Relaxed structures: CdS0.5625Te0.4375/Zn0.25Cd0.75Se0.75Te0.25 on ZnTe(001)

Each layer is strained to the substrate's lattice, and an alloy is one quasirandom cell.

Bulk Zn0.25Cd0.75Se0.75Te0.25, strained in its (001) plane (12 Cd, 12 Se, 4 Te and 4 Zn atoms), relaxed in r2SCAN+rVV10:
32
Lattice="8.6083 0 0 0 8.6083 0 0 0 12.2336" pbc="T T T"
Cd 4.386 8.532 0.535
Cd 8.522 8.546 0.602
Cd 4.317 4.352 0.68
Cd 8.6 4.367 0.724
Se 2.189 4.303 2.246
Se 6.426 4.309 2.247
Te 2.176 8.603 2.23
Se 6.428 8.602 2.222
Cd 6.367 2.149 3.787
Cd 6.361 6.46 3.767
Cd 2.262 2.227 3.911
Cd 2.271 6.374 3.885
Te 8.583 6.334 5.438
Se 4.358 2.059 5.545
Te 8.578 2.292 5.515
Se 4.357 6.543 5.489
Zn 4.392 8.574 6.897
Cd 4.316 4.331 6.977
Cd 8.508 8.584 7.036
Zn 8.587 4.357 7.134
Se 2.07 4.421 8.458
Se 6.529 4.417 8.468
Te 2.279 8.526 8.471
Se 6.307 8.491 8.481
Cd 6.451 2.162 9.859
Zn 6.448 6.437 9.878
Cd 2.141 2.258 9.981
Zn 2.15 6.375 9.958
Se 4.329 6.383 11.216
Se 8.579 6.426 11.232
Se 4.338 2.189 11.422
Se 8.563 2.184 11.446

A superlattice of the two layers (44 Cd, 15 S, 17 Se, 16 Te and 4 Zn atoms), relaxed in r2SCAN:
96
Lattice="8.6083 0 0 0 8.6083 0 0 0 37.0022" pbc="T T T"
Cd 4.177 0.016 0.774
Cd 0.146 0.069 0.922
Cd 4.351 4.277 0.987
Cd 8.548 4.236 1.134
S 2.196 0.039 2.394
S 2.175 4.256 2.383
Te 6.431 0.034 2.45
S 6.423 4.249 2.529
Cd 2.085 6.447 3.697
Cd 2.176 2.156 3.847
Cd 6.573 6.328 3.995
Cd 6.433 2.255 4.141
S 0.094 2.166 5.347
S 0.118 6.432 5.345
S 4.208 2.17 5.409
Te 4.221 6.435 5.481
Cd 0.145 8.602 6.731
Cd 0.162 4.3 6.765
Cd 4.152 0.181 6.989
Cd 4.141 4.118 7.029
S 2.068 0.053 8.444
Te 6.529 0.067 8.442
S 2.065 4.241 8.461
Te 6.53 4.235 8.455
Cd 2.135 6.449 9.752
Cd 2.007 2.152 9.94
Cd 6.434 6.464 10.114
Cd 6.639 2.143 10.313
S 0.138 2.186 11.693
Te 4.216 2.167 11.688
Te 0.101 6.425 11.687
Te 4.176 6.412 11.701
Cd 0.196 0.155 13.192
Cd 0.061 4.149 13.32
Cd 4.107 8.599 13.419
Cd 4.269 4.281 13.527
Te 6.529 0.04 14.81
S 6.531 4.227 14.756
S 2.066 0.054 14.923
S 2.088 4.246 14.884
Cd 1.965 6.444 16.206
Cd 6.672 6.267 16.253
Cd 2.113 2.167 16.387
Cd 6.489 2.308 16.436
S 4.295 2.207 17.741
Te 4.309 6.413 17.728
S 0.006 2.213 17.854
S 0.021 6.388 17.865
Cd 8.529 0.002 19.157
Cd 4.402 0.152 19.221
Cd 4.256 4.162 19.356
Cd 0.052 4.289 19.367
Se 6.475 0.05 20.844
Se 6.436 4.259 20.838
Te 2.151 0.052 20.853
Se 2.18 4.249 20.954
Cd 6.359 6.453 22.312
Cd 6.406 2.163 22.453
Cd 2.283 6.408 22.474
Cd 2.24 2.194 22.633
Te 8.575 6.33 24.013
Se 4.373 6.558 24.074
Se 4.378 2.067 24.188
Te 8.568 2.291 24.209
Zn 4.394 8.573 25.517
Cd 4.313 4.359 25.586
Cd 8.506 8.542 25.659
Zn 8.587 4.394 25.76
Se 2.072 4.435 27.076
Se 6.526 4.43 27.083
Te 2.281 8.529 27.086
Se 6.303 8.494 27.094
Cd 6.451 2.165 28.467
Zn 6.449 6.45 28.481
Cd 2.137 2.264 28.598
Zn 2.15 6.386 28.578
Se 4.334 6.386 29.811
Se 8.571 6.452 29.832
Se 4.34 2.198 30.037
Se 8.555 2.172 30.061
Cd 4.367 8.526 31.358
Cd 4.355 4.372 31.519
Cd 8.549 4.383 31.526
Cd 8.525 8.544 31.481
Se 2.165 4.347 32.988
Se 6.434 4.347 33.119
Te 2.19 8.567 33.089
Se 6.399 8.565 33.064
Cd 6.339 2.127 34.58
Cd 2.269 2.291 34.624
Cd 2.238 6.311 34.736
Cd 6.365 6.48 34.697
Te 8.601 2.225 36.216
Se 4.311 2.211 36.296
Se 4.307 6.39 36.365
Te 8.6 6.396 36.362
